Relaxed structures from a DFT study of an adlayer of atomic O on Al/Ir-terminated IrAl(110)

They can include metastable forms and reference structures, such as a clean host or a free molecule. Learned potentials proposed many of the starting structures, and made any amorphous part.

A slab (Al32Ir32O9), relaxed in rev-vdW-DF2 with the first 32 atoms held:
73
Lattice="10.4141 0 0 -3.4714 9.8185 0 0 0 22.5" pbc="T T F"
Ir 0.868 1.227 6
Al 3.471 1.227 6
Ir 6.075 1.227 6
Al 8.678 1.227 6
Al 0 3.682 6
Ir 2.603 3.682 6
Al 5.207 3.682 6
Ir 7.81 3.682 6
Ir -0.868 6.136 6
Al 1.736 6.136 6
Ir 4.339 6.136 6
Al 6.943 6.136 6
Al -1.736 8.591 6
Ir 0.868 8.591 6
Al 3.471 8.591 6
Ir 6.075 8.591 6
Al 0 0 8.126
Ir 2.603 0 8.126
Al 5.207 0 8.126
Ir 7.81 0 8.126
Ir -0.868 2.455 8.126
Al 1.736 2.455 8.126
Ir 4.339 2.455 8.126
Al 6.943 2.455 8.126
Al -1.736 4.909 8.126
Ir 0.868 4.909 8.126
Al 3.471 4.909 8.126
Ir 6.075 4.909 8.126
Ir -2.603 7.364 8.126
Al 0 7.364 8.126
Ir 2.603 7.364 8.126
Al 5.207 7.364 8.126
Ir 0.863 1.233 10.2
Al 3.457 1.233 10.247
Ir 6.032 1.24 10.201
Al 8.651 1.204 10.194
Al 0.001 3.702 10.181
Ir 2.599 3.688 10.236
Al 5.206 3.675 10.232
Ir 7.794 3.698 10.207
Al 1.754 6.141 10.215
Al 6.959 6.13 10.247
Ir -0.866 6.153 10.239
Al -1.74 8.591 10.23
Ir 0.846 8.605 10.239
Al 3.477 8.582 10.205
Ir 6.093 8.571 10.193
Ir 4.354 6.134 10.256
Ir 9.519 2.451 12.072
Ir 0.848 4.913 12.137
Ir 4.317 9.816 12.138
Ir 2.526 0.015 12.184
Ir 4.318 2.48 12.188
Ir 6.075 4.879 12.16
Ir -2.604 7.405 12.19
Ir 2.601 7.393 12.166
Al 1.693 2.461 12.643
Al 8.64 4.902 12.63
Al 5.232 0.09 12.724
Al 3.451 4.96 12.658
Al -0.037 7.383 12.66
Al 5.207 7.416 12.777
O 1.181 8.403 13.54
O 1.061 1.018 13.566
O 7.571 3.792 13.587
O 2.31 3.885 13.571
O -0.588 5.91 13.564
O 4.673 5.896 13.604
Al 9.887 0.211 13.672
O 5.567 1.577 13.721
Al 7.287 2.048 13.694
O 6.543 8.252 13.707
O 8.48 0.968 14.459

A slab (Al32Ir32O9), relaxed in rev-vdW-DF2 with the first 32 atoms held:
73
Lattice="10.4141 0 0 -3.4714 9.8185 0 0 0 22.5" pbc="T T F"
Ir 0.868 1.227 6
Al 3.471 1.227 6
Ir 6.075 1.227 6
Al 8.678 1.227 6
Al 0 3.682 6
Ir 2.603 3.682 6
Al 5.207 3.682 6
Ir 7.81 3.682 6
Ir -0.868 6.136 6
Al 1.736 6.136 6
Ir 4.339 6.136 6
Al 6.943 6.136 6
Al -1.736 8.591 6
Ir 0.868 8.591 6
Al 3.471 8.591 6
Ir 6.075 8.591 6
Al 0 0 8.126
Ir 2.603 0 8.126
Al 5.207 0 8.126
Ir 7.81 0 8.126
Ir -0.868 2.455 8.126
Al 1.736 2.455 8.126
Ir 4.339 2.455 8.126
Al 6.943 2.455 8.126
Al -1.736 4.909 8.126
Ir 0.868 4.909 8.126
Al 3.471 4.909 8.126
Ir 6.075 4.909 8.126
Ir -2.603 7.364 8.126
Al 0 7.364 8.126
Ir 2.603 7.364 8.126
Al 5.207 7.364 8.126
Ir 0.868 1.238 10.222
Al 3.49 1.214 10.205
Ir 6.078 1.236 10.227
Al 8.68 1.241 10.196
Al 0.001 3.681 10.237
Ir 2.593 3.679 10.222
Al 5.227 3.688 10.22
Ir 7.81 3.689 10.225
Ir -0.875 6.134 10.225
Al 1.723 6.13 10.196
Ir 4.308 6.129 10.244
Al 6.928 6.147 10.197
Al -1.735 8.57 10.22
Ir 0.86 8.586 10.227
Al 3.467 8.594 10.212
Ir 6.071 8.623 10.244
Ir 7.783 0.057 12.129
Ir 2.54 7.37 12.129
Ir -0.838 2.419 12.175
Ir 4.351 2.467 12.158
Ir 0.912 4.893 12.175
Ir 6.072 4.981 12.231
Ir 7.741 7.343 12.231
Ir -0.876 9.804 12.158
Al 5.162 0.03 12.628
Al 1.718 2.467 12.738
Al 3.504 4.946 12.718
Al 5.083 7.449 12.742
Al 6.918 9.776 12.717
Al 6.933 2.578 12.873
Al -0.121 7.33 12.873
O 7.61 5.665 13.426
Al -1.376 4.654 13.469
O 1.226 0.941 13.584
O 6.358 1.019 13.561
O 2.995 3.438 13.585
O 3.916 6.425 13.648
O 1.157 8.392 13.561
O 5.665 8.889 13.647
O 8.375 3.073 13.856
O -0.106 5.806 13.857

A slab (Al32Ir32O10), relaxed in rev-vdW-DF2 with the first 32 atoms held:
74
Lattice="10.4141 0 0 -3.4714 9.8185 0 0 0 22.5" pbc="T T F"
Ir 0.868 1.227 6
Al 3.471 1.227 6
Ir 6.075 1.227 6
Al 8.678 1.227 6
Al 0 3.682 6
Ir 2.603 3.682 6
Al 5.207 3.682 6
Ir 7.81 3.682 6
Ir -0.868 6.136 6
Al 1.736 6.136 6
Ir 4.339 6.136 6
Al 6.943 6.136 6
Al -1.736 8.591 6
Ir 0.868 8.591 6
Al 3.471 8.591 6
Ir 6.075 8.591 6
Al 0 0 8.126
Ir 2.603 0 8.126
Al 5.207 0 8.126
Ir 7.81 0 8.126
Ir -0.868 2.455 8.126
Al 1.736 2.455 8.126
Ir 4.339 2.455 8.126
Al 6.943 2.455 8.126
Al -1.736 4.909 8.126
Ir 0.868 4.909 8.126
Al 3.471 4.909 8.126
Ir 6.075 4.909 8.126
Ir -2.603 7.364 8.126
Al 0 7.364 8.126
Ir 2.603 7.364 8.126
Al 5.207 7.364 8.126
Ir 0.847 1.235 10.232
Al 3.46 1.219 10.201
Al 8.675 1.223 10.194
Al 0.01 3.67 10.21
Ir 2.596 3.687 10.205
Al 5.211 3.696 10.201
Ir 7.826 3.716 10.221
Ir -0.876 6.142 10.23
Al 1.75 6.131 10.21
Ir 4.325 6.153 10.232
Al 6.937 6.157 10.234
Al -1.757 8.59 10.234
Ir 0.84 8.565 10.221
Al 3.474 8.596 10.194
Ir 6.059 8.603 10.204
Ir 6.058 1.239 10.266
Ir 4.258 2.512 12.122
Ir 0.887 4.896 12.14
Ir 9.497 2.424 12.176
Ir 6.108 4.897 12.169
Ir -2.557 7.331 12.229
Ir 2.616 7.42 12.176
Ir -0.846 9.791 12.169
Ir 7.717 0.066 12.253
Al 5.12 0.109 12.79
Al 1.598 2.4 12.752
Al 6.811 2.5 12.79
Al 8.678 4.9 12.804
Al 3.476 5.057 12.752
Al 0.009 7.367 12.804
O 9.315 0.7 13.377
O 4.181 8.166 13.377
O 2.77 3.564 13.487
Al 5.565 7.103 13.518
Al -3.106 9.568 13.518
O 8.129 3.39 13.636
O -0.398 5.804 13.633
O 1.249 8.389 13.636
O 5.568 1.585 13.705
O 1.614 0.94 13.827
O 4.859 5.528 13.827
O 6.937 7.981 14.186

A slab (Al32Ir32O10), relaxed in rev-vdW-DF2 with the first 32 atoms held:
74
Lattice="10.4141 0 0 -3.4714 9.8185 0 0 0 22.5" pbc="T T F"
Ir 0.868 1.227 6
Al 3.471 1.227 6
Ir 6.075 1.227 6
Al 8.678 1.227 6
Al 0 3.682 6
Ir 2.603 3.682 6
Al 5.207 3.682 6
Ir 7.81 3.682 6
Ir -0.868 6.136 6
Al 1.736 6.136 6
Ir 4.339 6.136 6
Al 6.943 6.136 6
Al -1.736 8.591 6
Ir 0.868 8.591 6
Al 3.471 8.591 6
Ir 6.075 8.591 6
Al 0 0 8.126
Ir 2.603 0 8.126
Al 5.207 0 8.126
Ir 7.81 0 8.126
Ir -0.868 2.455 8.126
Al 1.736 2.455 8.126
Ir 4.339 2.455 8.126
Al 6.943 2.455 8.126
Al -1.736 4.909 8.126
Ir 0.868 4.909 8.126
Al 3.471 4.909 8.126
Ir 6.075 4.909 8.126
Ir -2.603 7.364 8.126
Al 0 7.364 8.126
Ir 2.603 7.364 8.126
Al 5.207 7.364 8.126
Ir 0.874 1.214 10.25
Al 3.462 1.227 10.194
Al 8.671 1.212 10.193
Al 0.005 3.656 10.209
Ir 2.597 3.686 10.206
Al 5.203 3.692 10.195
Ir 7.822 3.715 10.222
Ir -0.874 6.14 10.229
Al 1.76 6.139 10.209
Al 6.933 6.154 10.226
Al -1.755 8.593 10.226
Ir 0.841 8.568 10.219
Al 3.484 8.605 10.194
Ir 6.071 8.595 10.209
Ir 6.058 1.239 10.271
Ir 4.352 6.137 10.251
Ir 4.25 2.518 12.117
Ir 0.888 4.894 12.143
Ir 9.469 2.402 12.193
Ir 6.104 4.884 12.157
Ir -2.552 7.327 12.206
Ir 2.625 7.453 12.193
Ir -0.83 9.799 12.156
Ir 7.71 0.075 12.297
Al 0.058 7.354 12.649
Al -1.708 4.851 12.654
Al 5.169 0.158 12.8
Al 1.596 2.395 12.763
Al 6.786 2.447 12.805
Al 3.48 5.061 12.759
O 9.343 0.706 13.389
O 4.18 8.144 13.391
O 2.767 3.567 13.48
Al 5.564 7.074 13.504
Al -3.073 9.574 13.504
O 7.554 3.849 13.61
O -0.522 5.891 13.555
O 0.654 8.764 13.601
O 5.493 1.642 13.741
O 1.629 0.949 13.844
O 4.851 5.515 13.842
O 6.948 7.972 14.122

A slab (Al32Ir32O10), relaxed in rev-vdW-DF2 with the first 32 atoms held:
74
Lattice="10.4141 0 0 -3.4714 9.8185 0 0 0 22.5" pbc="T T F"
Ir 0.868 1.227 6
Al 3.471 1.227 6
Ir 6.075 1.227 6
Al 8.678 1.227 6
Al 0 3.682 6
Ir 2.603 3.682 6
Al 5.207 3.682 6
Ir 7.81 3.682 6
Ir -0.868 6.136 6
Al 1.736 6.136 6
Ir 4.339 6.136 6
Al 6.943 6.136 6
Al -1.736 8.591 6
Ir 0.868 8.591 6
Al 3.471 8.591 6
Ir 6.075 8.591 6
Al 0 0 8.126
Ir 2.603 0 8.126
Al 5.207 0 8.126
Ir 7.81 0 8.126
Ir -0.868 2.455 8.126
Al 1.736 2.455 8.126
Ir 4.339 2.455 8.126
Al 6.943 2.455 8.126
Al -1.736 4.909 8.126
Ir 0.868 4.909 8.126
Al 3.471 4.909 8.126
Ir 6.075 4.909 8.126
Ir -2.603 7.364 8.126
Al 0 7.364 8.126
Ir 2.603 7.364 8.126
Al 5.207 7.364 8.126
Ir 0.875 1.204 10.183
Al 3.453 1.234 10.244
Al 8.686 1.24 10.246
Ir 6.063 1.257 10.151
Al 0.022 3.691 10.225
Al 5.197 3.688 10.232
Ir 7.818 3.674 10.249
Ir -0.878 6.128 10.227
Ir 4.335 6.137 10.24
Al 6.948 6.125 10.206
Al 1.73 6.159 10.248
Al -1.731 8.547 10.174
Ir 0.861 8.598 10.188
Al 3.461 8.597 10.209
Ir 6.05 8.599 10.246
Ir 2.61 3.687 10.265
Ir 7.78 7.395 12.134
Ir -0.981 9.766 12.126
Ir 7.716 0.037 12.168
Ir 4.464 2.3 12.19
Ir -0.801 2.492 12.186
Ir 6.095 4.912 12.151
Ir 0.841 4.964 12.164
Ir 2.623 7.447 12.183
Al 7.091 2.535 12.643
Al 3.479 4.861 12.634
Al -1.695 5.024 12.627
Al 10.335 0.076 12.685
Al 5.17 7.383 12.672
O 6.131 1.137 13.367
Al 0.151 7.604 13.352
O 0.619 1.535 13.572
Al 2.189 2.374 13.588
O 7.571 3.993 13.596
O 4.674 5.877 13.555
O -0.576 6.035 13.649
O 6.412 8.38 13.56
O 2.17 4.136 13.659
O 1.745 8.344 13.827
Al 4.554 0.264 13.883
O -0.519 9.133 14.057
O 3.748 1.874 14.285

A slab (Al32Ir32O10), relaxed in rev-vdW-DF2 with the first 32 atoms held:
74
Lattice="10.4141 0 0 -3.4714 9.8185 0 0 0 22.5" pbc="T T F"
Ir 0.868 1.227 6
Al 3.471 1.227 6
Ir 6.075 1.227 6
Al 8.678 1.227 6
Al 0 3.682 6
Ir 2.603 3.682 6
Al 5.207 3.682 6
Ir 7.81 3.682 6
Ir -0.868 6.136 6
Al 1.736 6.136 6
Ir 4.339 6.136 6
Al 6.943 6.136 6
Al -1.736 8.591 6
Ir 0.868 8.591 6
Al 3.471 8.591 6
Ir 6.075 8.591 6
Al 0 0 8.126
Ir 2.603 0 8.126
Al 5.207 0 8.126
Ir 7.81 0 8.126
Ir -0.868 2.455 8.126
Al 1.736 2.455 8.126
Ir 4.339 2.455 8.126
Al 6.943 2.455 8.126
Al -1.736 4.909 8.126
Ir 0.868 4.909 8.126
Al 3.471 4.909 8.126
Ir 6.075 4.909 8.126
Ir -2.603 7.364 8.126
Al 0 7.364 8.126
Ir 2.603 7.364 8.126
Al 5.207 7.364 8.126
Ir 0.85 1.245 10.239
Al 3.451 1.242 10.223
Ir 6.045 1.228 10.198
Al 8.692 1.228 10.19
Al -0.017 3.694 10.242
Ir 2.581 3.692 10.239
Al 5.213 3.688 10.203
Ir 7.782 3.663 10.246
Al 1.739 6.123 10.19
Ir 4.319 6.131 10.228
Al 6.962 6.123 10.212
Ir -0.86 6.17 10.246
Al -1.74 8.583 10.203
Ir 0.857 8.619 10.198
Al 3.485 8.582 10.202
Ir 6.073 8.611 10.228
Ir 7.77 0.066 12.132
Ir 2.528 7.38 12.132
Ir 9.541 2.417 12.216
Ir 4.389 2.456 12.16
Ir 0.901 4.927 12.216
Ir 6.037 4.953 12.194
Ir 7.757 7.385 12.194
Ir -0.853 9.771 12.16
Al 5.17 0.025 12.611
Al 5.047 7.477 12.661
Al 0.015 0.09 12.849
Al 6.982 2.645 12.838
Al 3.392 4.865 12.849
Al -0.167 7.264 12.838
Al 2.09 2.204 13.422
O 0.666 3.211 13.394
O 6.354 1.075 13.5
O 7.535 5.718 13.453
O 1.106 8.378 13.501
Al -1.468 4.72 13.639
O 4.576 5.999 13.573
O 6.284 8.414 13.573
O 1.44 0.62 13.849
O 3.367 3.345 13.849
O 8.338 3.113 13.928
O -0.155 5.829 13.928

A slab (Al32Ir32O12), relaxed in rev-vdW-DF2 with the first 32 atoms held:
76
Lattice="10.4141 0 0 -3.4714 9.8185 0 0 0 22.5" pbc="T T F"
Ir 0.868 1.227 6
Al 3.471 1.227 6
Ir 6.075 1.227 6
Al 8.678 1.227 6
Al 0 3.682 6
Ir 2.603 3.682 6
Al 5.207 3.682 6
Ir 7.81 3.682 6
Ir -0.868 6.136 6
Al 1.736 6.136 6
Ir 4.339 6.136 6
Al 6.943 6.136 6
Al -1.736 8.591 6
Ir 0.868 8.591 6
Al 3.471 8.591 6
Ir 6.075 8.591 6
Al 0 0 8.126
Ir 2.603 0 8.126
Al 5.207 0 8.126
Ir 7.81 0 8.126
Ir -0.868 2.455 8.126
Al 1.736 2.455 8.126
Ir 4.339 2.455 8.126
Al 6.943 2.455 8.126
Al -1.736 4.909 8.126
Ir 0.868 4.909 8.126
Al 3.471 4.909 8.126
Ir 6.075 4.909 8.126
Ir -2.603 7.364 8.126
Al 0 7.364 8.126
Ir 2.603 7.364 8.126
Al 5.207 7.364 8.126
Al 8.627 1.175 10.119
Al 1.768 6.202 10.119
Ir 0.874 1.236 10.209
Al 3.468 1.23 10.222
Ir 6.034 1.242 10.241
Ir 2.597 3.673 10.208
Al 5.219 3.671 10.23
Ir 4.358 6.144 10.25
Al 6.982 6.109 10.183
Al -1.721 8.583 10.23
Ir 0.841 8.624 10.241
Al 3.439 8.614 10.168
Ir 6.074 8.571 10.25
Al 0.004 3.679 10.307
Ir 7.824 3.661 10.268
Ir -0.843 6.131 10.269
Ir 6.103 4.926 12.148
Ir 7.804 7.332 12.148
Ir 2.526 0.073 12.191
Ir 9.379 2.084 12.157
Ir 4.243 2.504 12.191
Ir 1.16 5.188 12.156
Ir 2.685 7.423 12.277
Ir 4.31 9.722 12.277
Al 1.459 2.647 12.688
Al 3.611 4.947 12.695
Al 6.954 9.675 12.697
Al 5.262 7.325 12.799
Al -1.702 4.885 12.939
O -0.218 3.835 13.073
Al 6.565 2.675 13.422
Al -0.332 7.645 13.421
O 2.721 9.121 13.379
Al 4.753 0.321 13.548
O 1.025 1.111 13.529
O 7.887 1.518 13.477
O 2.76 3.577 13.526
O 1.199 6.784 13.478
O 4.775 5.857 13.694
O 6.484 8.274 13.694
O 7.331 4.186 13.795
O -1.503 6.42 13.794
O 5.182 1.893 14.151
O -0.057 9.208 14.151

A slab (Al32Ir32O12), relaxed in rev-vdW-DF2 with the first 32 atoms held:
76
Lattice="10.4141 0 0 -3.4714 9.8185 0 0 0 22.5" pbc="T T F"
Ir 0.868 1.227 6
Al 3.471 1.227 6
Ir 6.075 1.227 6
Al 8.678 1.227 6
Al 0 3.682 6
Ir 2.603 3.682 6
Al 5.207 3.682 6
Ir 7.81 3.682 6
Ir -0.868 6.136 6
Al 1.736 6.136 6
Ir 4.339 6.136 6
Al 6.943 6.136 6
Al -1.736 8.591 6
Ir 0.868 8.591 6
Al 3.471 8.591 6
Ir 6.075 8.591 6
Al 0 0 8.126
Ir 2.603 0 8.126
Al 5.207 0 8.126
Ir 7.81 0 8.126
Ir -0.868 2.455 8.126
Al 1.736 2.455 8.126
Ir 4.339 2.455 8.126
Al 6.943 2.455 8.126
Al -1.736 4.909 8.126
Ir 0.868 4.909 8.126
Al 3.471 4.909 8.126
Ir 6.075 4.909 8.126
Ir -2.603 7.364 8.126
Al 0 7.364 8.126
Ir 2.603 7.364 8.126
Al 5.207 7.364 8.126
Al 3.44 1.162 10.118
Al 6.994 6.188 10.117
Ir 0.85 1.22 10.25
Al 8.64 1.255 10.183
Al -0.012 3.693 10.231
Ir 2.61 3.69 10.21
Ir -0.827 6.122 10.242
Al 1.74 6.134 10.224
Ir 4.333 6.128 10.21
Al -1.703 8.568 10.168
Ir 0.895 8.557 10.242
Al 3.456 8.598 10.231
Ir 6.076 8.611 10.249
Ir 6.052 1.233 10.268
Al 5.203 3.685 10.308
Ir 7.797 3.702 10.268
Ir 7.818 0.032 12.148
Ir 9.519 2.437 12.148
Ir 4.046 2.171 12.156
Ir 0.963 4.861 12.192
Ir 6.245 5.28 12.156
Ir 2.681 7.29 12.192
Ir -2.573 7.459 12.275
Ir -0.947 9.758 12.276
Al 1.597 2.421 12.696
Al 3.754 4.71 12.702
Al 5.193 7.505 12.697
Al 10.359 0.039 12.796
Al 6.902 2.483 12.941
O 5.417 3.534 13.082
Al -1.358 4.688 13.419
O -0.987 8.062 13.381
Al 2.069 9.537 13.419
O 4.008 0.578 13.479
O 2.439 3.796 13.532
O 7.734 5.847 13.478
O 4.176 6.255 13.533
Al 0.453 7.043 13.551
O 0.436 1.505 13.693
O 5.669 8.906 13.693
O 6.71 0.946 13.794
O 8.287 3.178 13.794
O 0.022 5.471 14.152
O 1.792 7.975 14.152

A slab (Al32Ir32O12), relaxed in rev-vdW-DF2 with the first 32 atoms held:
76
Lattice="10.4141 0 0 -3.4714 9.8185 0 0 0 22.5" pbc="T T F"
Ir 0.868 1.227 6
Al 3.471 1.227 6
Ir 6.075 1.227 6
Al 8.678 1.227 6
Al 0 3.682 6
Ir 2.603 3.682 6
Al 5.207 3.682 6
Ir 7.81 3.682 6
Ir -0.868 6.136 6
Al 1.736 6.136 6
Ir 4.339 6.136 6
Al 6.943 6.136 6
Al -1.736 8.591 6
Ir 0.868 8.591 6
Al 3.471 8.591 6
Ir 6.075 8.591 6
Al 0 0 8.126
Ir 2.603 0 8.126
Al 5.207 0 8.126
Ir 7.81 0 8.126
Ir -0.868 2.455 8.126
Al 1.736 2.455 8.126
Ir 4.339 2.455 8.126
Al 6.943 2.455 8.126
Al -1.736 4.909 8.126
Ir 0.868 4.909 8.126
Al 3.471 4.909 8.126
Ir 6.075 4.909 8.126
Ir -2.603 7.364 8.126
Al 0 7.364 8.126
Ir 2.603 7.364 8.126
Al 5.207 7.364 8.126
Al 8.636 1.189 10.129
Ir 6.049 1.201 10.232
Al 3.43 1.252 10.191
Ir 2.594 3.705 10.239
Al 5.236 3.68 10.203
Ir 7.831 3.69 10.211
Ir 4.355 6.107 10.242
Al 6.965 6.139 10.189
Ir -0.855 6.158 10.215
Al 1.759 6.165 10.156
Al -1.748 8.607 10.245
Ir 0.853 8.595 10.2
Al 3.493 8.575 10.182
Ir 6.099 8.579 10.228
Ir 0.828 1.239 10.267
Al -0.008 3.694 10.363
Ir 4.343 2.475 12.115
Ir 9.312 2.164 12.182
Ir 6.177 4.924 12.166
Ir 1.145 5.134 12.236
Ir -2.537 7.265 12.226
Ir 2.654 7.411 12.174
Ir -0.794 9.801 12.158
Ir 4.303 9.799 12.242
Al 5.24 0.122 12.644
Al 3.653 5.01 12.834
Al -0.069 7.303 12.86
Al 1.845 2.391 12.993
Al 6.878 2.65 12.958
O 0.342 3.382 13.165
O 7.867 5.471 13.247
O 9.331 0.488 13.409
O 4.137 8.102 13.4
O 0.79 8.723 13.532
Al -3.024 9.47 13.502
O 3.109 3.474 13.613
Al -1.147 4.464 13.64
O 5.676 1.542 13.656
Al 5.571 7.123 13.68
O 1.637 0.878 13.897
O -0.003 5.839 13.911
O 8.304 2.989 13.962
O 4.962 5.532 13.955
O 6.985 7.94 14.27

A slab (Al32Ir32O14), relaxed in rev-vdW-DF2 with the first 32 atoms held:
78
Lattice="10.4141 0 0 -3.4714 9.8185 0 0 0 22.5" pbc="T T F"
Ir 0.868 1.227 6
Al 3.471 1.227 6
Ir 6.075 1.227 6
Al 8.678 1.227 6
Al 0 3.682 6
Ir 2.603 3.682 6
Al 5.207 3.682 6
Ir 7.81 3.682 6
Ir -0.868 6.136 6
Al 1.736 6.136 6
Ir 4.339 6.136 6
Al 6.943 6.136 6
Al -1.736 8.591 6
Ir 0.868 8.591 6
Al 3.471 8.591 6
Ir 6.075 8.591 6
Al 0 0 8.126
Ir 2.603 0 8.126
Al 5.207 0 8.126
Ir 7.81 0 8.126
Ir -0.868 2.455 8.126
Al 1.736 2.455 8.126
Ir 4.339 2.455 8.126
Al 6.943 2.455 8.126
Al -1.736 4.909 8.126
Ir 0.868 4.909 8.126
Al 3.471 4.909 8.126
Ir 6.075 4.909 8.126
Ir -2.603 7.364 8.126
Al 0 7.364 8.126
Ir 2.603 7.364 8.126
Al 5.207 7.364 8.126
Al 3.516 1.292 10.144
Al 6.914 6.07 10.118
Ir 0.896 1.207 10.2
Ir 6.08 1.21 10.227
Al 8.695 1.187 10.168
Ir 7.852 3.633 10.221
Al 0.021 3.684 10.234
Al 5.248 3.665 10.157
Ir 4.333 6.12 10.238
Ir -0.894 6.16 10.205
Al 1.698 6.164 10.207
Al 3.471 8.606 10.232
Ir 6.086 8.568 10.214
Ir 2.616 3.704 10.25
Ir 0.843 8.641 10.253
Al -1.758 8.599 10.376
Ir 2.63 7.348 12.146
Ir 7.928 0.013 12.201
Ir 2.776 0.339 12.182
Ir 9.462 2.419 12.191
Ir 4.452 2.515 12.224
Ir 6.138 4.784 12.228
Ir 0.848 4.939 12.194
Ir 7.643 7.004 12.15
Al 3.377 4.904 12.752
Al 5.199 7.498 12.851
Al 0.145 7.312 13.07
O -1.341 8.317 13.065
O 9.611 0.621 13.185
O 6.058 3.105 13.316
O 7.75 5.297 13.294
O 4.348 0.887 13.403
Al 2.228 9.6 13.44
O 0.427 3.322 13.618
O 4.023 6.365 13.571
Al -2.885 9.373 13.556
Al 1.933 2.451 13.743
O 3.267 3.537 13.906
O -0.158 5.81 13.919
O 6.598 7.885 13.89
O 1.498 8.083 13.892
Al 7.44 2.247 14.038
Al -1.22 4.409 13.973
O 7.025 0.58 14.247
O 1.695 0.803 14.173
O 8.425 3.252 15.002

A slab (Al32Ir32O14), relaxed in rev-vdW-DF2 with the first 32 atoms held:
78
Lattice="10.4141 0 0 -3.4714 9.8185 0 0 0 22.5" pbc="T T F"
Ir 0.868 1.227 6
Al 3.471 1.227 6
Ir 6.075 1.227 6
Al 8.678 1.227 6
Al 0 3.682 6
Ir 2.603 3.682 6
Al 5.207 3.682 6
Ir 7.81 3.682 6
Ir -0.868 6.136 6
Al 1.736 6.136 6
Ir 4.339 6.136 6
Al 6.943 6.136 6
Al -1.736 8.591 6
Ir 0.868 8.591 6
Al 3.471 8.591 6
Ir 6.075 8.591 6
Al 0 0 8.126
Ir 2.603 0 8.126
Al 5.207 0 8.126
Ir 7.81 0 8.126
Ir -0.868 2.455 8.126
Al 1.736 2.455 8.126
Ir 4.339 2.455 8.126
Al 6.943 2.455 8.126
Al -1.736 4.909 8.126
Ir 0.868 4.909 8.126
Al 3.471 4.909 8.126
Ir 6.075 4.909 8.126
Ir -2.603 7.364 8.126
Al 0 7.364 8.126
Ir 2.603 7.364 8.126
Al 5.207 7.364 8.126
Al 3.514 1.268 10.117
Al 8.721 1.268 10.117
Ir 0.887 1.212 10.204
Ir 6.093 1.212 10.204
Al 0.026 3.652 10.185
Al 5.233 3.652 10.185
Al 1.688 6.099 10.165
Al 6.895 6.099 10.165
Ir -0.912 6.166 10.239
Ir 4.295 6.166 10.239
Ir 0.841 8.573 10.217
Ir 6.048 8.573 10.217
Ir 2.639 3.693 10.26
Ir 7.846 3.693 10.26
Al -1.782 8.603 10.365
Al 3.425 8.604 10.365
Ir 2.817 0.302 12.135
Ir 8.025 0.302 12.135
Ir -0.784 2.384 12.202
Ir 4.423 2.384 12.202
Ir 0.816 4.821 12.178
Ir 6.022 4.821 12.178
Ir 2.399 7.074 12.236
Ir 7.606 7.074 12.236
Al 3.269 4.629 12.88
Al 8.477 4.63 12.88
Al -0.049 7.26 13.058
Al 5.158 7.261 13.056
O 3.762 8.405 13.149
O -1.445 8.404 13.15
O 4.474 0.629 13.285
O 9.681 0.63 13.286
O 0.744 3.162 13.328
O 5.951 3.164 13.328
O -0.703 5.716 13.593
O 4.503 5.717 13.592
Al -2.888 9.393 13.876
Al 2.319 9.393 13.877
Al 2.005 2.154 14.001
Al 7.212 2.154 13.999
O 3.326 3.258 14.028
O 8.534 3.258 14.027
O 1.352 7.87 13.962
O 6.559 7.87 13.96
O 1.542 0.71 14.786
O 6.749 0.711 14.785

A slab (Al32Ir32O14), relaxed in rev-vdW-DF2 with the first 32 atoms held:
78
Lattice="10.4141 0 0 -3.4714 9.8185 0 0 0 22.5" pbc="T T F"
Ir 0.868 1.227 6
Al 3.471 1.227 6
Ir 6.075 1.227 6
Al 8.678 1.227 6
Al 0 3.682 6
Ir 2.603 3.682 6
Al 5.207 3.682 6
Ir 7.81 3.682 6
Ir -0.868 6.136 6
Al 1.736 6.136 6
Ir 4.339 6.136 6
Al 6.943 6.136 6
Al -1.736 8.591 6
Ir 0.868 8.591 6
Al 3.471 8.591 6
Ir 6.075 8.591 6
Al 0 0 8.126
Ir 2.603 0 8.126
Al 5.207 0 8.126
Ir 7.81 0 8.126
Ir -0.868 2.455 8.126
Al 1.736 2.455 8.126
Ir 4.339 2.455 8.126
Al 6.943 2.455 8.126
Al -1.736 4.909 8.126
Ir 0.868 4.909 8.126
Al 3.471 4.909 8.126
Ir 6.075 4.909 8.126
Ir -2.603 7.364 8.126
Al 0 7.364 8.126
Ir 2.603 7.364 8.126
Al 5.207 7.364 8.126
Al 3.514 1.269 10.118
Al 8.723 1.266 10.116
Ir 0.888 1.211 10.204
Ir 6.095 1.211 10.205
Al 0.027 3.652 10.185
Al 5.235 3.651 10.184
Al 1.689 6.1 10.166
Al 6.897 6.096 10.164
Ir -0.91 6.164 10.237
Ir 4.296 6.166 10.241
Ir 0.842 8.575 10.215
Ir 6.049 8.569 10.219
Ir 2.64 3.693 10.261
Ir 7.848 3.691 10.259
Al -1.78 8.602 10.365
Al 3.427 8.603 10.363
Ir 2.822 0.297 12.136
Ir 8.019 0.305 12.135
Ir -0.785 2.383 12.201
Ir 4.426 2.382 12.202
Ir 0.816 4.822 12.179
Ir 6.027 4.816 12.178
Ir 2.398 7.077 12.238
Ir 7.61 7.067 12.233
Al 3.275 4.635 12.876
Al 8.475 4.621 12.888
Al -0.047 7.253 13.065
Al 5.159 7.263 13.052
O -1.439 8.398 13.146
O 3.762 8.407 13.155
O 4.477 0.626 13.285
O 9.68 0.629 13.284
O 0.743 3.164 13.328
O 5.956 3.156 13.326
O -0.705 5.71 13.597
O 4.513 5.716 13.591
Al -2.886 9.392 13.864
Al 2.319 9.392 13.888
Al 7.212 2.142 14.005
Al 2.009 2.159 13.992
O 8.534 3.248 14.031
O 3.33 3.263 14.023
O 1.353 7.866 13.967
O 6.562 7.87 13.955
O 1.553 0.708 14.767
O 6.738 0.71 14.806
